Relaxed crystal structures

NpNiIr (Imma), relaxed in r2SCAN:
{"group": "Imma", "cell": {"a": 5.012, "b": 5.416, "c": 7.328}, "sites": [["Np", "4e", 0, 0.25, 0.6227], ["Ni", "4c", 0.25, 0.25, 0.25], ["Ir", "4a", 0, 0, 0]]}

Ni6O7 (P-1), relaxed in r2SCAN:
{"group": "P-1", "cell": {"a": 5.02, "b": 5.777, "c": 8.847, "alpha": 89.71, "beta": 83.79, "gamma": 73.13}, "sites": [["Ni", "1a", 0, 0, 0], ["Ni", "1c", 0, 0.5, 0], ["Ni", "2i", 0.1461, 0.2122, 0.7165], ["Ni", "2i", 0.2748, 0.9315, 0.4324], ["Ni", "2i", 0.2871, 0.4289, 0.4282], ["Ni", "2i", 0.4218, 0.1464, 0.1484], ["Ni", "2i", 0.4387, 0.6364, 0.144], ["O", "2i", 0.0081, 0.2284, 0.513], ["O", "2i", 0.1695, 0.4797, 0.2112], ["O", "2i", 0.1675, 0.9333, 0.1989], ["O", "2i", 0.2933, 0.1852, 0.927], ["O", "2i", 0.3012, 0.667, 0.9339], ["O", "2i", 0.4565, 0.3622, 0.6294], ["O", "2i", 0.4655, 0.9059, 0.6391]]}
